Relaxed structures from a DFT study of the gas-phase protolysis Mo(CH2CHCH2)Cp(CO)2 + CH3OH → Mo(CH3O)Cp(CO)2 + CH3CHCH2

They can include metastable forms and fragments. Learned potentials proposed many of the starting structures.

A free molecule (8 C, 8 H, 1 Mo and 3 O atoms, singlet), relaxed in ωB97X-D3(BJ):
20
pbc="F F F"
Mo 0.04 0.015 -0.194
C -2.69 0.211 -1.494
H -2.107 0.269 -2.431
H -3.364 -0.662 -1.546
H -3.313 1.118 -1.403
O -1.852 0.097 -0.369
C 2.059 -0.15 0.945
H 3.008 -0.146 0.411
C 1.365 0.991 1.44
H 1.699 2.025 1.367
C 0.203 0.536 2.148
H -0.534 1.171 2.639
C 0.149 -0.865 2.041
H -0.639 -1.508 2.434
C 1.276 -1.296 1.265
H 1.529 -2.33 1.034
C 0.557 -1.071 -1.733
O 0.913 -1.685 -2.642
C 0.646 1.282 -1.552
O 1.053 2 -2.358

The products' complex (11 C, 14 H, 1 Mo and 3 O atoms, singlet), relaxed in ωB97X-D3(BJ):
29
pbc="F F F"
Mo -0.4 -0.376 -0.151
C -0.897 1.551 -1.349
H -0.056 1.694 -2.032
H -1.885 1.548 -1.816
C -0.745 1.889 0.007
H -1.676 2.01 0.576
C 0.417 2.698 0.538
H 0.245 3.768 0.327
H 1.357 2.385 0.066
C -0.037 -0.343 2.188
H 0.078 0.572 2.766
C 1.006 -1.114 1.633
H 2.058 -0.838 1.633
C 0.452 -2.227 0.945
H 1.011 -3.006 0.43
C -0.969 -2.172 1.11
H -1.681 -2.922 0.771
C -1.269 -0.997 1.871
H -2.256 -0.687 2.213
C -2.392 -0.425 -0.503
O -3.512 -0.48 -0.735
C -0.415 -1.317 -1.918
O -0.486 -1.944 -2.874
C 2.32 -0.392 -1.484
H 2.417 -1.462 -1.197
H 2.015 -0.374 -2.552
H 3.333 0.053 -1.43
O 1.448 0.317 -0.662
H 0.519 2.592 1.629
